Relaxed structures from a DFT study of an O vacancy near the interface of amorphous Hf0.5Zr0.5O2 on amorphous SiO2

They can include metastable forms and reference structures, such as a clean host or a free molecule. Learned potentials proposed many of the starting structures, and made any amorphous part.

A periodic cell (Hf20O149Si35Zr20, charge +1, net moment 1 μB), relaxed in r2SCAN:
224
Lattice="11 0 0 0 11 0 0 0 24.4819" pbc="T T T"
O 7.058 3.678 0.09
Hf 8.054 7.351 0.126
Si 8.01 2.354 0.189
Zr 3.263 10.741 0.247
O 0.764 8.639 0.446
O 1.215 3.269 0.56
O 7.049 1.233 0.941
Hf 4.338 7.596 0.918
O 9.342 2.772 1.056
Zr 10.632 4.672 1.135
O 6.264 7.976 1.246
Hf 10.779 10.241 1.228
O 1.548 0.258 1.293
O 8.724 5.778 1.363
O 9.06 8.711 1.408
Zr 7.307 10.076 1.5
O 3.967 0.851 1.878
O 3.359 9.22 1.936
O 9.134 0.16 2.029
Zr 2.249 2.131 2.084
O 0.663 5.933 2.304
O 4.23 3.317 2.448
O 3.453 6.689 2.49
Hf 5.712 1.93 2.663
O 7.418 3.005 2.926
O 5.85 10.815 2.928
O 0.298 1.713 3.047
O 0.301 9.166 2.967
Hf 9.323 1.95 3.098
Hf 7.879 4.986 3.07
O 9.828 4.18 3.208
Hf 1.724 7.675 3.262
O 7.597 9.214 3.349
O 1.818 3.659 3.463
O 5.924 5.484 3.512
Zr 9.441 8.405 3.55
Zr 3.711 10.468 3.547
Zr 3.907 4.976 3.622
O 2.617 1.083 3.991
O 8.318 6.681 4.18
O 8.247 0.708 4.399
Zr 0.399 5.085 4.359
O 0.041 7.178 4.49
O 5.464 1.729 4.643
O 2.769 8.791 4.581
O 2.258 6.03 4.667
Zr 6.724 10.233 4.869
Hf 1.18 2.105 5.02
O 10.046 2.435 5.226
O 7.571 4.436 5.316
O 4.711 10.253 5.259
O 3.954 3.962 5.412
O 9.304 9.263 5.439
Zr 6.575 6.329 5.461
O 6.198 8.294 5.454
O 0.372 0.27 5.667
O 4.553 6.37 5.704
O 1.306 3.964 5.921
O 10.152 5.33 6.02
Zr 9.299 0.443 6.119
Hf 4.202 8.435 6.213
Hf 4.534 2.236 6.317
Zr 9.857 7.385 6.288
Zr 8.967 3.731 6.501
Hf 2.798 5.254 6.646
O 2.516 1.716 6.659
O 7.372 10.721 6.76
O 7.952 6.703 7.053
Zr 0.991 10.123 7.157
O 8.468 1.909 7.267
O 0.52 8.133 7.346
O 2.943 9.834 7.309
O 3.135 7.112 7.543
O 4.964 0.642 7.562
O 5.991 2.941 7.63
O 9.975 10.448 7.849
O 3.456 3.808 8.043
O 5.148 8.765 7.998
O 1.227 5.578 8.211
Zr 6.868 1.012 8.26
O 0.069 2.983 8.259
O 8.888 4.395 8.438
O 5.647 5.785 8.462
Zr 1.918 2.296 8.552
O 1.175 0.351 8.777
Hf 7.683 6.02 8.946
Hf 1.779 7.412 9.04
Hf 4.042 10.476 8.967
Hf 5.175 3.926 9.275
Zr 10.804 4.644 9.332
Hf 4.893 7.47 9.473
O 3.473 1.439 9.6
O 6.111 10.494 9.619
O 9.56 6.507 9.708
O 3.209 8.727 9.725
O 8.482 1.073 9.791
Zr 10.263 10.823 9.808
O 6.972 7.618 9.944
O 0.466 8.888 9.936
O 3.401 6.189 10.103
O 6.016 2.193 10.184
O 6.989 4.543 10.238
O 1.413 3.659 10.468
Hf 7.993 2.828 10.748
O 0.939 6.363 10.829
O 9.103 9.335 10.836
O 9.804 3.74 11.034
Zr 10.349 7.691 11.016
Zr 7.071 9.474 11.001
O 4.071 3.818 11.057
O 10.978 1.025 11.153
O 5.178 8.413 11.414
O 3.994 10.725 11.377
Hf 4.226 1.802 11.511
Hf 2.581 5.143 11.587
Hf 0.292 2.732 12.005
Si 4.192 9.395 12.255
O 7.208 10.873 12.367
O 2.414 2.033 12.451
O 7.87 2.395 12.623
O 2.839 8.744 12.877
O 5.401 1.669 13.077
O 9.86 7.193 13.069
Si 6.937 1.209 13.239
O 1.018 4.431 13.181
O 3.487 5.942 13.175
O 7.36 8.213 13.259
O 5.096 9.722 13.6
Si 1.876 1.501 13.919
O 0.34 1.944 13.866
Si 8.433 7.26 13.998
O 2.034 10.918 13.999
Si 2.197 9.365 14.238
Si 6.106 8.696 14.309
O 9.678 4.114 14.43
O 7.803 5.845 14.361
O 0.715 8.719 14.355
Si 4.326 6.023 14.537
Si 0.265 4.535 14.642
O 5.37 7.299 14.592
Si 10.747 7.497 14.559
O 5.089 4.597 14.739
O 7.345 0.945 14.775
O 2.791 2.213 15.015
O 0.423 6.145 14.981
O 9.315 7.861 15.248
Si 8.427 4.658 15.324
O 6.977 9.424 15.461
O 3.054 9.118 15.571
O 7.209 3.737 15.868
O 3.457 6.224 15.905
Si 7.646 10.872 15.919
O 0.745 3.857 16.015
Si 5.587 3.841 16.094
O 9.228 10.927 16.301
O 4.947 2.372 16.38
Si 3.389 1.934 16.488
O 9.168 5.299 16.595
O 3.039 0.413 16.873
O 0.316 1.403 16.987
Si 3.321 9.841 17.007
O 6.943 0.261 17.309
Si 0.921 2.894 17.304
O 5.043 4.729 17.358
Si 4.151 6.098 17.373
O 4.845 9.803 17.447
O 2.526 2.819 17.54
Si 9.982 0.658 17.553
O 5.23 7.265 17.659
Si 8.938 5.69 18.14
O 2.452 9.016 18.077
O 9.137 1.838 18.307
O 7.589 6.505 18.256
Si 6.107 10.298 18.281
O 3.013 6.374 18.495
O 10.184 6.587 18.605
O 0.184 3.42 18.653
O 6.914 8.963 18.705
O 10.294 10.552 18.693
Si 6.409 7.431 18.753
O 8.748 4.35 19.003
Si 9.691 3.07 19.219
Si 2.61 7.818 19.169
O 5.805 0.14 19.616
O 1.194 7.658 19.858
Si 10.659 7.248 19.997
O 5.942 6.995 20.242
Si 9.81 10.195 20.205
O 3.702 8.297 20.278
O 9.821 8.589 20.353
O 8.313 10.726 20.494
Si 6.893 0.447 20.774
O 9.624 2.746 20.811
O 7.115 2.034 20.886
O 10.458 6.152 21.177
Si 4.744 7.48 21.228
O 10.84 10.911 21.236
Si 8.283 2.769 21.734
O 3.918 6.233 21.832
O 7.777 4.256 22.101
O 6.251 10.927 22.152
O 5.403 8.437 22.374
O 1.064 7.476 22.634
Si 0.4 0.316 22.691
O 0.979 1.849 22.699
Si 10.684 6.565 22.734
O 5.197 4.193 22.824
O 2.591 4.088 22.895
Si 3.872 5.111 23.016
O 1.695 10.253 23.003
Si 6.103 9.686 23.146
O 8.478 1.978 23.151
Si 6.694 4.604 23.267
O 9.457 7.441 23.256
Si 1.956 2.781 23.621
O 6.799 6.147 23.642
Si 1.603 8.643 23.575
O 10.837 5.324 23.766
O 7.5 9.323 23.889
O 10.398 10.998 23.887
O 3.178 8.597 23.959
O 3.082 1.77 24.217
O 3.932 5.911 24.416
O 5.234 10.184 24.442

A periodic cell (Hf20O149Si35Zr20, charge +2), relaxed in r2SCAN:
224
Lattice="11 0 0 0 11 0 0 0 24.4819" pbc="T T T"
O 7.048 3.685 0.108
Hf 8.024 7.357 0.103
Si 8.008 2.361 0.189
Zr 3.246 10.734 0.26
O 0.736 8.631 0.441
O 1.181 3.291 0.58
O 7.043 1.236 0.94
Hf 4.316 7.591 0.942
O 9.329 2.799 1.071
Zr 10.62 4.702 1.153
Hf 10.772 10.224 1.236
O 1.535 0.235 1.341
O 6.243 7.987 1.269
O 8.707 5.786 1.356
O 9.044 8.7 1.426
Zr 7.307 10.085 1.504
O 3.962 0.835 1.888
O 9.131 0.176 2.017
O 3.336 9.209 1.978
Zr 2.239 2.128 2.074
O 4.215 3.3 2.424
O 0.597 5.99 2.389
O 3.417 6.684 2.519
Hf 5.702 1.919 2.656
O 7.414 2.969 2.95
O 5.857 10.813 2.934
Hf 7.833 4.953 3.023
O 0.26 9.101 2.984
O 0.306 1.746 3.064
Hf 9.333 1.949 3.1
O 9.802 4.2 3.231
Hf 1.722 7.677 3.329
O 7.637 9.243 3.38
O 1.831 3.7 3.455
O 5.884 5.458 3.514
Zr 9.405 8.299 3.512
Zr 3.839 4.931 3.593
Zr 3.705 10.478 3.56
O 2.623 1.103 3.994
O 8.28 6.647 4.104
O 8.305 0.669 4.417
Zr 0.351 5.093 4.415
O 10.96 7.177 4.629
O 2.757 8.809 4.646
O 5.476 1.733 4.651
O 2.224 6.057 4.702
Zr 6.727 10.253 4.88
Hf 1.199 2.126 5.031
O 10.059 2.47 5.236
O 7.553 4.444 5.323
O 4.72 10.271 5.267
O 3.963 3.985 5.406
Zr 6.553 6.338 5.417
O 6.188 8.309 5.442
O 9.334 9.049 5.474
O 0.399 0.279 5.658
O 4.555 6.399 5.793
O 1.314 3.988 5.915
Zr 9.338 0.423 6.133
O 10.131 5.356 6.132
Hf 4.225 8.473 6.243
Hf 4.572 2.274 6.336
Zr 8.928 3.719 6.511
Zr 9.904 7.364 6.524
O 2.552 1.749 6.663
Hf 2.82 5.279 6.67
O 7.419 10.7 6.763
O 7.894 6.729 7.052
Zr 1.079 10.149 7.139
O 8.513 1.882 7.25
O 0.625 8.14 7.325
O 3.029 9.888 7.299
O 5.015 0.676 7.59
O 6.06 2.974 7.635
O 3.205 7.118 7.694
O 10.028 10.399 7.819
O 3.525 3.831 8.04
O 1.291 5.559 8.148
O 5.197 8.781 8.058
O 0.095 2.979 8.204
Zr 6.923 1.009 8.28
O 8.828 4.347 8.484
Zr 1.948 2.314 8.571
O 5.687 5.869 8.633
O 1.217 0.368 8.741
O 9.837 6.655 8.927
Hf 7.752 6.025 8.968
Hf 4.115 10.493 8.996
Hf 1.611 7.398 9.114
Hf 5.231 3.91 9.308
Zr 10.829 4.648 9.254
Hf 4.599 7.429 9.371
O 3.51 1.458 9.602
O 6.249 10.475 9.616
O 3.052 8.805 9.687
O 8.546 1.156 9.762
Zr 10.306 10.877 9.788
O 0.31 8.868 9.9
O 6.044 2.199 10.194
O 3.171 6.259 10.188
O 7.007 4.567 10.27
O 1.413 3.656 10.434
O 7.849 7.465 10.396
O 0.662 6.297 10.742
Zr 9.973 7.667 10.739
Hf 8.025 2.868 10.752
O 9.171 9.573 10.948
O 9.814 3.814 11.003
O 4.065 3.852 11.046
O 0.087 1.083 11.073
Zr 7.156 9.483 11.078
O 5.213 8.35 11.194
O 4.093 10.706 11.296
Hf 4.231 1.819 11.523
Hf 2.502 5.104 11.636
Hf 0.266 2.755 11.997
Si 4.242 9.326 12.12
O 2.425 2.076 12.429
O 7.253 10.917 12.36
O 7.918 2.422 12.629
O 2.898 8.704 12.769
O 9.836 7.172 12.896
O 5.434 1.687 13.061
Si 6.975 1.245 13.244
O 1.02 4.412 13.171
O 3.456 5.922 13.181
O 7.34 8.197 13.196
O 5.165 9.647 13.441
O 0.333 1.895 13.817
Si 1.877 1.479 13.875
Si 8.444 7.226 13.869
O 2.104 10.902 13.86
Si 2.237 9.345 14.12
O 0.749 8.714 14.195
O 7.807 5.825 14.279
Si 6.115 8.66 14.276
O 9.683 4.105 14.416
Si 10.755 7.51 14.371
Si 4.312 6.005 14.538
Si 0.257 4.555 14.635
O 5.365 7.278 14.575
O 5.071 4.577 14.722
O 7.362 0.953 14.774
O 0.413 6.171 14.88
O 2.767 2.186 14.991
O 9.334 7.873 15.084
Si 8.416 4.666 15.288
O 6.964 9.425 15.413
O 3.072 9.115 15.476
O 7.203 3.738 15.833
O 3.452 6.212 15.907
Si 7.648 10.858 15.906
O 0.749 3.884 16.003
Si 5.579 3.82 16.075
O 4.934 2.349 16.346
O 9.225 10.898 16.299
Si 3.375 1.904 16.462
O 9.139 5.343 16.551
O 3.017 0.378 16.829
O 0.295 1.41 16.949
Si 3.319 9.805 16.941
O 6.936 0.24 17.29
Si 0.913 2.892 17.282
O 5.041 4.704 17.342
Si 4.143 6.068 17.376
O 4.84 9.791 17.401
Si 9.981 0.648 17.541
O 2.517 2.794 17.513
O 5.21 7.244 17.671
O 2.462 8.95 17.998
Si 8.923 5.691 18.112
O 9.129 1.82 18.299
O 7.575 6.5 18.265
Si 6.087 10.286 18.261
O 3.003 6.328 18.498
O 0.176 3.41 18.634
O 10.171 6.575 18.597
O 6.887 8.953 18.705
O 10.315 10.558 18.693
Si 6.391 7.419 18.761
O 8.736 4.335 18.95
Si 2.603 7.791 19.135
Si 9.68 3.063 19.196
O 5.793 0.137 19.595
O 1.184 7.659 19.829
Si 10.651 7.244 19.982
Si 9.809 10.194 20.197
O 5.93 6.989 20.256
O 3.685 8.281 20.255
O 9.818 8.587 20.345
O 8.308 10.726 20.474
Si 6.885 0.441 20.752
O 9.605 2.762 20.796
O 7.103 2.027 20.886
O 10.455 6.157 21.177
Si 4.722 7.479 21.224
O 10.823 10.906 21.251
Si 8.269 2.772 21.724
O 3.899 6.24 21.854
O 7.75 4.253 22.106
O 6.25 10.919 22.137
O 5.372 8.442 22.378
O 1.053 7.493 22.624
Si 0.383 0.318 22.7
O 0.956 1.854 22.716
Si 10.675 6.581 22.729
O 5.171 4.188 22.849
O 2.568 4.094 22.918
Si 3.852 5.116 23.032
O 1.69 10.264 23.024
Si 6.079 9.692 23.138
O 8.478 1.993 23.153
Si 6.672 4.598 23.274
O 9.437 7.446 23.252
Si 1.921 2.795 23.639
Si 1.588 8.648 23.578
O 6.773 6.143 23.653
O 10.838 5.364 23.797
O 7.472 9.326 23.901
O 10.393 10.998 23.909
O 3.159 8.599 23.991
O 3.03 1.782 24.276
O 3.912 5.909 24.441
O 5.211 10.203 24.435

A periodic cell (Hf20O149Si35Zr20, charge +1, net moment 1 μB), relaxed in r2SCAN:
224
Lattice="11 0 0 0 11 0 0 0 24.4819" pbc="T T T"
O 7.064 3.669 0.102
Hf 8.035 7.347 0.127
Si 8.025 2.345 0.188
Zr 3.263 10.726 0.254
O 0.753 8.626 0.45
O 1.195 3.281 0.573
O 7.056 1.219 0.924
Hf 4.324 7.585 0.935
O 9.345 2.779 1.069
Zr 10.623 4.683 1.157
O 1.547 0.227 1.334
O 6.251 7.985 1.263
Hf 10.785 10.216 1.256
O 8.715 5.766 1.354
O 9.053 8.685 1.443
Zr 7.324 10.08 1.517
O 3.97 0.839 1.881
O 3.382 9.225 1.934
O 9.137 0.165 2.021
Zr 2.245 2.125 2.082
O 4.217 3.3 2.434
O 0.601 5.965 2.377
O 3.414 6.691 2.506
Hf 5.702 1.912 2.653
O 7.422 2.95 2.933
O 5.867 10.804 2.921
Hf 7.838 4.936 3.035
O 0.263 9.088 2.993
O 0.304 1.709 3.06
Hf 9.337 1.939 3.116
O 9.812 4.178 3.223
Hf 1.701 7.642 3.334
O 7.647 9.24 3.395
O 1.808 3.673 3.451
O 5.901 5.446 3.486
Zr 3.706 10.465 3.546
Zr 3.877 4.953 3.604
Zr 9.411 8.293 3.554
O 2.625 1.089 3.987
O 8.281 6.637 4.099
O 8.31 0.656 4.424
Zr 0.355 5.059 4.423
O 5.483 1.712 4.638
O 10.965 7.144 4.626
O 2.759 8.8 4.597
O 2.223 6.035 4.689
Zr 6.718 10.243 4.889
Hf 1.197 2.105 5.032
O 10.055 2.473 5.239
O 4.715 10.249 5.246
O 7.574 4.423 5.288
O 3.964 3.956 5.381
Zr 6.585 6.324 5.448
O 6.203 8.29 5.436
O 9.361 9.026 5.506
O 0.378 0.267 5.656
O 4.558 6.368 5.688
O 1.331 3.966 5.91
Zr 9.327 0.417 6.15
O 10.161 5.323 6.159
Hf 4.218 8.436 6.217
Hf 4.566 2.253 6.323
Zr 8.917 3.715 6.534
O 2.543 1.713 6.647
Zr 9.928 7.33 6.58
Hf 2.849 5.261 6.657
O 7.418 10.686 6.765
O 7.938 6.672 7.032
Zr 1.058 10.133 7.141
O 8.509 1.872 7.264
O 0.679 8.124 7.314
O 2.998 9.864 7.262
O 5.001 0.656 7.542
O 6.068 2.949 7.598
O 3.242 7.1 7.613
O 10.026 10.386 7.834
O 3.531 3.782 8.003
O 5.178 8.812 7.978
O 1.339 5.546 8.147
O 0.109 2.965 8.171
Zr 6.889 1.007 8.277
O 8.853 4.303 8.513
O 5.696 5.784 8.478
Zr 1.96 2.289 8.558
O 1.229 0.341 8.764
O 9.844 6.729 8.859
Hf 7.775 6.062 9.024
Hf 4.062 10.484 8.957
Hf 1.773 7.398 9.075
Zr 10.847 4.628 9.208
Hf 5.244 3.929 9.262
Hf 4.88 7.467 9.404
O 3.53 1.451 9.583
O 6.11 10.527 9.625
O 3.184 8.763 9.681
O 8.521 1.069 9.761
Zr 10.295 10.758 9.811
O 6.953 7.688 9.855
O 0.416 8.842 9.888
O 6.077 2.206 10.146
O 3.35 6.253 10.153
O 7.003 4.577 10.276
O 1.457 3.619 10.389
Hf 8.067 2.868 10.682
O 0.801 6.251 10.717
Zr 10.156 7.54 10.787
O 9.075 9.308 10.783
O 4.094 3.833 11.021
O 9.877 3.771 10.969
Zr 7.056 9.472 11.003
O 0.011 1.004 11.114
O 5.154 8.41 11.357
O 3.999 10.739 11.367
Hf 4.27 1.812 11.498
Hf 2.575 5.117 11.568
Hf 0.321 2.718 11.947
Si 4.185 9.389 12.221
O 2.453 2.052 12.424
O 7.263 10.88 12.351
O 7.964 2.397 12.556
O 9.852 7.173 12.933
O 2.844 8.732 12.853
O 5.483 1.705 13.032
O 1.024 4.417 13.128
Si 7.019 1.233 13.195
O 3.473 5.924 13.158
O 7.333 8.198 13.18
O 5.11 9.716 13.552
O 0.359 1.943 13.815
Si 1.895 1.505 13.884
Si 8.431 7.228 13.864
O 2.062 10.924 13.951
Si 2.187 9.367 14.201
O 7.799 5.822 14.27
O 0.701 8.738 14.295
Si 6.114 8.69 14.266
O 9.682 4.109 14.404
Si 10.736 7.502 14.42
Si 4.322 6.023 14.514
Si 0.266 4.542 14.589
O 5.369 7.299 14.565
O 7.415 0.967 14.738
O 5.083 4.596 14.718
O 0.417 6.159 14.88
O 2.799 2.213 14.991
O 9.301 7.851 15.11
Si 8.423 4.672 15.276
O 6.994 9.433 15.401
O 3.027 9.125 15.549
O 7.212 3.748 15.835
O 3.462 6.231 15.888
Si 7.669 10.872 15.877
O 0.752 3.883 15.973
Si 5.591 3.844 16.07
O 9.242 10.901 16.301
O 4.948 2.376 16.363
Si 3.388 1.937 16.468
O 9.144 5.346 16.545
O 3.032 0.418 16.861
O 0.309 1.422 16.946
Si 3.314 9.842 16.985
O 6.94 0.263 17.254
Si 0.915 2.913 17.262
O 5.054 4.735 17.336
Si 4.158 6.102 17.354
O 4.844 9.809 17.411
Si 9.998 0.654 17.536
O 2.519 2.832 17.508
O 5.233 7.271 17.647
Si 8.932 5.695 18.103
O 2.464 9.015 18.07
Si 6.108 10.31 18.239
O 9.14 1.821 18.297
O 7.597 6.523 18.261
O 3.024 6.371 18.482
O 0.172 3.433 18.612
O 10.188 6.564 18.597
Si 6.409 7.444 18.742
O 6.909 8.977 18.684
O 10.346 10.568 18.689
O 8.729 4.338 18.94
Si 9.683 3.073 19.186
Si 2.614 7.812 19.157
O 5.822 0.162 19.575
O 1.198 7.637 19.845
Si 10.66 7.236 19.985
O 5.942 7.009 20.234
Si 9.831 10.196 20.188
O 3.693 8.287 20.285
O 9.832 8.588 20.327
O 8.332 10.733 20.451
Si 6.909 0.443 20.74
O 9.619 2.774 20.786
O 7.123 2.029 20.887
O 10.449 6.156 21.181
Si 4.744 7.475 21.228
O 10.835 10.9 21.256
Si 8.289 2.776 21.725
O 3.931 6.222 21.842
O 7.765 4.255 22.105
O 6.279 10.898 22.114
O 5.404 8.426 22.382
O 1.05 7.485 22.63
Si 0.391 0.307 22.71
O 0.962 1.844 22.717
Si 10.672 6.572 22.738
O 5.188 4.175 22.848
O 2.583 4.081 22.904
Si 3.867 5.102 23.028
O 1.697 10.252 23.021
O 8.502 1.991 23.147
Si 6.106 9.685 23.136
Si 6.688 4.591 23.279
O 9.437 7.441 23.258
Si 1.935 2.784 23.636
Si 1.597 8.638 23.582
O 6.783 6.134 23.661
O 10.837 5.347 23.791
O 7.492 9.323 23.907
O 10.401 10.98 23.916
O 3.172 8.582 23.971
O 3.048 1.772 24.258
O 3.918 5.898 24.431
O 5.221 10.212 24.407

A periodic cell (Hf20O149Si35Zr20), relaxed in r2SCAN:
224
Lattice="11 0 0 0 11 0 0 0 24.4819" pbc="T T T"
O 7.049 3.74 0.065
Hf 8.003 7.381 0.13
Si 7.997 2.418 0.193
Zr 3.272 10.775 0.273
O 0.75 8.701 0.473
O 1.183 3.313 0.565
O 7.031 1.302 0.939
Hf 4.294 7.596 0.945
O 9.301 2.839 1.101
Zr 10.6 4.687 1.172
O 6.209 8.004 1.213
O 1.554 0.288 1.308
Hf 10.773 10.314 1.263
O 9.044 8.771 1.361
O 8.666 5.925 1.536
Zr 7.271 10.14 1.48
O 3.966 0.894 1.912
O 3.375 9.27 1.946
O 9.074 0.194 1.997
Zr 2.225 2.159 2.101
O 0.617 5.957 2.325
O 4.206 3.369 2.518
O 3.41 6.714 2.528
Hf 5.673 1.966 2.748
O 0.228 1.658 3.024
O 7.383 3.036 3.008
O 0.211 9.136 2.958
O 5.849 10.826 2.955
Hf 9.266 1.948 3.126
O 9.8 4.185 3.248
Hf 7.857 5.018 3.238
Hf 1.663 7.687 3.303
O 7.533 9.126 3.277
Zr 9.339 8.27 3.385
O 1.702 3.636 3.453
Zr 3.712 10.492 3.567
Zr 3.913 5.032 3.71
O 5.926 5.488 3.679
O 2.553 1.064 3.982
O 8.196 0.632 4.374
Zr 0.355 5.062 4.391
O 8.343 6.669 4.367
O 10.933 7.182 4.483
O 2.709 8.816 4.588
O 5.336 1.723 4.683
O 2.172 6.046 4.686
Zr 6.717 10.091 4.879
Hf 1.12 2.054 5.026
O 9.99 2.39 5.226
O 9.219 9.127 5.301
O 4.715 10.174 5.264
O 3.856 3.908 5.414
O 7.622 4.431 5.465
O 6.163 8.164 5.508
O 0.287 0.219 5.646
O 4.448 6.315 5.673
Zr 6.497 6.208 5.761
O 1.237 3.923 5.888
Zr 9.208 0.404 6.112
O 10.156 5.367 6.095
Hf 4.134 8.387 6.223
Zr 9.796 7.382 6.28
Hf 4.44 2.212 6.408
Zr 9.054 3.671 6.635
O 2.413 1.65 6.672
Hf 2.729 5.193 6.677
O 7.307 10.672 6.74
O 8.373 1.866 7.224
O 8.049 6.779 7.154
O 0.444 8.087 7.245
Zr 0.905 10.135 7.176
O 2.834 9.732 7.385
O 3.126 7.046 7.547
O 4.874 0.569 7.593
O 5.894 2.909 7.668
O 9.864 10.339 7.784
O 3.401 3.716 8.023
O 5.098 8.735 7.974
O 0.014 3.035 8.132
O 1.198 5.546 8.105
O 5.789 5.762 8.177
Zr 6.763 0.992 8.3
Zr 1.833 2.245 8.603
O 8.794 4.259 8.57
O 0.971 0.399 8.733
Hf 1.645 7.435 8.905
Hf 7.74 6.021 9.034
Hf 4.028 10.353 9.036
Hf 5.085 4.011 9.34
Zr 10.817 4.632 9.363
Hf 4.883 7.374 9.431
O 3.36 1.285 9.603
O 9.678 6.446 9.595
O 8.427 1.129 9.729
O 3.167 8.522 9.731
O 6.057 10.456 9.667
O 0.402 8.91 9.776
Zr 10.13 10.777 9.787
O 6.92 7.593 9.904
O 3.781 5.788 10.022
O 5.955 2.213 10.149
O 6.861 4.622 10.291
O 1.385 3.552 10.412
O 1.083 6.265 10.586
Hf 7.958 2.898 10.684
O 9.056 9.276 10.767
O 9.817 3.702 11.035
O 10.885 0.95 11.14
O 3.983 3.643 11.121
Zr 10.41 7.667 11.095
Zr 7.051 9.379 11.104
O 5.091 8.301 11.372
O 3.901 10.581 11.373
Hf 4.195 1.666 11.503
Hf 2.59 5.078 11.56
Hf 0.27 2.632 12.018
O 7.341 10.941 12.242
Si 4.189 9.291 12.305
O 2.37 1.875 12.446
O 7.83 2.467 12.559
O 0.429 7.689 12.754
O 5.416 1.57 13.033
O 7.32 8.225 13.033
O 1.039 4.354 13.122
O 3.48 5.938 13.097
O 2.936 8.69 13.125
Si 6.986 1.212 13.167
Si 8.564 7.085 13.24
O 5.26 9.707 13.483
Si 1.854 1.411 13.946
O 0.318 1.871 13.872
O 7.792 5.869 14.068
O 1.999 10.843 14.125
Si 6.233 8.634 14.214
Si 0.071 7.564 14.324
O 9.682 4.159 14.413
Si 4.341 6.053 14.451
O 5.417 7.282 14.483
O 9.476 7.811 14.452
Si 2.332 9.334 14.497
Si 0.27 4.558 14.59
O 7.439 0.908 14.686
O 5.044 4.602 14.66
O 0.456 6.123 14.915
O 2.798 2.159 15.001
O 0.997 8.65 15.07
Si 8.393 4.835 15.162
O 7.075 9.361 15.389
O 3.437 9.283 15.675
O 7.23 3.849 15.755
O 3.518 6.326 15.842
Si 7.67 10.829 15.845
O 0.721 3.827 15.957
Si 5.621 3.912 16.014
O 4.99 2.446 16.326
O 9.218 10.892 16.347
Si 3.446 1.991 16.47
O 8.992 5.605 16.458
O 3.194 0.501 17.004
O 0.355 1.376 16.974
O 6.822 0.246 17.152
Si 0.945 2.891 17.247
Si 3.399 9.924 17.157
O 5.089 4.805 17.281
Si 4.274 6.22 17.281
O 2.551 2.89 17.483
O 5.454 7.307 17.511
Si 10.037 0.611 17.554
O 4.787 9.756 17.898
Si 8.938 5.716 18.056
O 2.356 9.106 18.082
Si 6.194 10.344 18.313
O 9.19 1.75 18.367
O 3.192 6.542 18.444
O 0.226 3.398 18.614
O 7.679 6.519 18.567
O 10.243 6.502 18.583
O 8.768 4.274 18.748
Si 6.483 7.523 18.741
O 7.077 9.031 18.666
O 10.381 10.508 18.692
Si 2.605 7.899 19.147
Si 9.728 3.066 19.159
O 6.002 0.249 19.616
O 1.225 7.542 19.833
Si 10.68 7.189 19.97
O 5.84 7.178 20.189
Si 9.905 10.169 20.206
O 3.584 8.421 20.346
O 9.889 8.561 20.338
O 8.438 10.74 20.569
Si 7.037 0.501 20.809
O 9.679 2.892 20.784
O 7.226 2.089 20.913
O 10.454 6.146 21.201
Si 4.673 7.596 21.221
O 10.938 10.892 21.237
Si 8.365 2.872 21.74
O 3.909 6.311 21.843
O 7.796 4.34 22.09
O 6.331 10.992 22.161
O 5.36 8.533 22.373
Si 0.433 0.338 22.701
O 0.996 1.878 22.706
Si 10.64 6.606 22.747
O 1.025 7.518 22.67
O 5.19 4.244 22.779
O 2.583 4.129 22.898
Si 3.865 5.16 22.999
O 1.731 10.29 23.042
Si 6.098 9.754 23.138
O 8.556 2.091 23.169
Si 6.684 4.652 23.237
O 9.402 7.476 23.248
Si 1.95 2.826 23.638
O 6.771 6.191 23.628
Si 1.592 8.678 23.605
O 10.759 5.383 23.819
O 10.419 0.03 23.892
O 7.474 9.355 23.901
O 3.168 8.609 23.992
O 3.069 1.827 24.266
O 3.921 5.919 24.422
O 5.24 10.293 24.426
